Relaxed surfaces of P3InMg3 (R3m)

Miller indices refer to the conventional cell with roughly a = 4.3 Å, c = 31.3 Å. A slab's termination, or an adsorbate's site, needn't be the most stable one. Unless it was free, the lattice is the bulk crystal's, which may come from another functional.

A (10-11) slab (4 In, 12 Mg and 12 P atoms), relaxed in r2SCAN with the first 12 atoms held:
28
Lattice="4.204 0 0 -2.102 10.6233 0 0 0 27.354" pbc="T T F"
P 2.102 7.205 11.07
In 2.102 4.642 11.365
P 2.102 0.159 11.881
Mg 0 7.662 12.239
P 0 3.96 12.665
Mg 0 1.482 12.95
Mg 0 10.087 14.404
P 0 7.621 14.687
In 0 5.058 14.982
P 0 0.575 15.498
Mg 2.102 8.078 15.856
P 2.102 4.376 16.282
P 0 6.967 7.141
Mg 0 9.394 7.456
In 0 4.789 8.217
P 2.102 10.426 8.378
Mg 2.102 7.429 8.539
P 2.102 3.606 8.967
Mg 2.102 1.112 9.427
Mg 2.102 9.676 10.829
Mg 2.102 1.894 16.545
Mg 2.102 10.518 17.942
P 2.102 8.052 18.406
In 2.102 5.37 18.73
P 2.102 0.951 19.03
Mg 0 8.851 19.316
Mg 0 2.477 19.634
P 0 4.871 20.05

A (11-20) slab (5 In, 15 Mg and 15 P atoms), relaxed in r2SCAN with the first 7 atoms held:
35
Lattice="7.2815 0 0 2.4272 10.5538 0 0 0 22.748" pbc="T T F"
Mg 2.427 0.934 11.374
P 2.427 3.428 11.374
In 7.282 4.254 11.374
P 7.282 6.834 11.374
Mg 2.427 7.155 11.374
Mg 7.282 9.316 11.374
P 2.427 10.295 11.374
P 7.242 6.921 6.859
P 2.581 3.494 6.966
Mg 2.363 7.511 7.265
P 2.43 10.167 7.329
Mg 7.359 9.329 7.435
Mg 1.946 1.212 7.646
In 7.714 4.553 7.561
P 6.103 3.461 9.23
In 3.609 4.189 9.202
P 3.664 6.78 9.219
Mg 6.127 6.933 9.151
Mg 6.137 0.917 9.276
P 6.043 10.415 9.291
Mg 3.687 9.272 9.354
Mg 3.687 9.272 13.394
Mg 6.137 0.917 13.472
P 6.103 3.461 13.518
In 3.609 4.189 13.546
P 3.664 6.78 13.529
P 6.043 10.415 13.457
Mg 6.127 6.933 13.597
Mg 1.946 1.212 15.102
In 7.714 4.553 15.187
Mg 7.359 9.329 15.313
P 2.43 10.167 15.419
Mg 2.363 7.511 15.483
P 2.581 3.494 15.782
P 7.242 6.921 15.889

A (10-14) slab (8 In, 24 Mg and 24 P atoms), relaxed in r2SCAN with the first 22 atoms held:
56
Lattice="8.408 0 0 0 11.6167 0 0 0 27.5706" pbc="T T F"
Mg 0 11.506 11.67
Mg 4.204 11.506 11.67
P 0 5.143 11.925
P 4.204 5.143 11.925
P 2.102 1.287 12.363
P 6.306 1.287 12.363
P 0 9.252 12.707
P 4.204 9.252 12.707
Mg 0 2.877 12.968
Mg 4.204 2.877 12.968
Mg 2.102 10.05 13.676
Mg 6.306 10.05 13.676
In 0 6.908 13.785
In 4.204 6.908 13.785
Mg 2.102 1.411 14.978
Mg 6.306 1.411 14.978
P 2.102 6.664 15.233
P 6.306 6.664 15.233
P 0 2.808 15.671
P 4.204 2.808 15.671
P 2.102 10.773 16.015
P 6.306 10.773 16.015
In 0 3.376 8.398
P 2.376 3.617 8.506
P 6.032 3.617 8.506
Mg 1.93 10.089 8.773
Mg 6.478 10.089 8.773
P 0 0.079 9.093
P 2.078 7.655 9.165
P 6.33 7.655 9.165
P 4.204 11.249 9.173
Mg 2.263 1.421 9.708
Mg 6.145 1.421 9.708
Mg 4.204 8.534 10.302
In 2.162 5.363 10.36
In 6.246 5.363 10.36
Mg 0 7.907 10.597
Mg 2.096 4.342 16.189
Mg 6.312 4.342 16.189
In 2.046 8.408 17.053
In 6.362 8.408 17.053
Mg 4.204 11.05 17.435
Mg 0 10.963 17.632
Mg 4.204 2.894 18.14
Mg 0 2.834 18.154
P 4.204 8.384 18.525
P 0 8.383 18.611
P 2.116 4.367 18.853
P 6.292 4.367 18.853
Mg 0 5.91 18.884
Mg 4.204 5.91 18.906
P 4.204 0.819 19.601
P 0 0.847 19.665
Mg 2.086 1.965 20.046
Mg 6.322 1.965 20.046
In 4.204 9.957 20.879

A (10-14) slab (8 In, 24 Mg and 24 P atoms), relaxed in r2SCAN with the first 22 atoms held:
56
Lattice="8.408 0 0 0 11.6167 0 0 0 27.5706" pbc="T T F"
Mg 0 11.506 11.67
Mg 4.204 11.506 11.67
P 0 5.143 11.925
P 4.204 5.143 11.925
P 2.102 1.287 12.363
P 6.306 1.287 12.363
P 0 9.252 12.707
P 4.204 9.252 12.707
Mg 0 2.877 12.968
Mg 4.204 2.877 12.968
Mg 2.102 10.05 13.676
Mg 6.306 10.05 13.676
In 0 6.908 13.785
In 4.204 6.908 13.785
Mg 2.102 1.411 14.978
Mg 6.306 1.411 14.978
P 2.102 6.664 15.233
P 6.306 6.664 15.233
P 0 2.808 15.671
P 4.204 2.808 15.671
P 2.102 10.773 16.015
P 6.306 10.773 16.015
In 0 3.383 8.407
P 2.385 3.633 8.506
P 6.023 3.633 8.506
Mg 1.928 10.098 8.787
Mg 6.48 10.098 8.787
P 0 0.092 9.094
P 2.084 7.675 9.231
P 6.324 7.675 9.231
P 4.204 11.263 9.171
Mg 2.274 1.431 9.706
Mg 6.134 1.431 9.706
Mg 4.204 8.532 10.292
In 2.162 5.362 10.38
In 6.246 5.362 10.38
Mg 0 7.894 10.593
Mg 2.092 4.342 16.187
Mg 6.316 4.342 16.187
In 2.025 8.415 17.058
In 6.383 8.415 17.058
Mg 4.204 11.11 17.342
Mg 0 10.985 17.574
Mg 4.204 2.908 18.136
Mg 0 2.827 18.151
P 4.204 8.354 18.499
P 0 8.376 18.622
P 2.117 4.353 18.862
P 6.291 4.353 18.862
Mg 0 5.907 18.885
Mg 4.204 5.893 18.918
P 4.204 0.801 19.576
P 0 0.826 19.652
Mg 2.08 1.949 20.043
Mg 6.328 1.949 20.043
In 4.204 9.946 20.721

A (0001) slab (1 In, 3 Mg and 3 P atoms), relaxed in r2SCAN with the first 2 atoms held:
7
Lattice="4.204 0 0 -2.102 3.6408 0 0 0 22.7327" pbc="T T F"
P 2.102 1.214 11.836
In 0 2.427 12.662
Mg 0 0 7.261
P 0 2.427 7.975
Mg 2.102 1.214 9.419
P 0 2.427 15.191
Mg 2.102 1.214 15.347
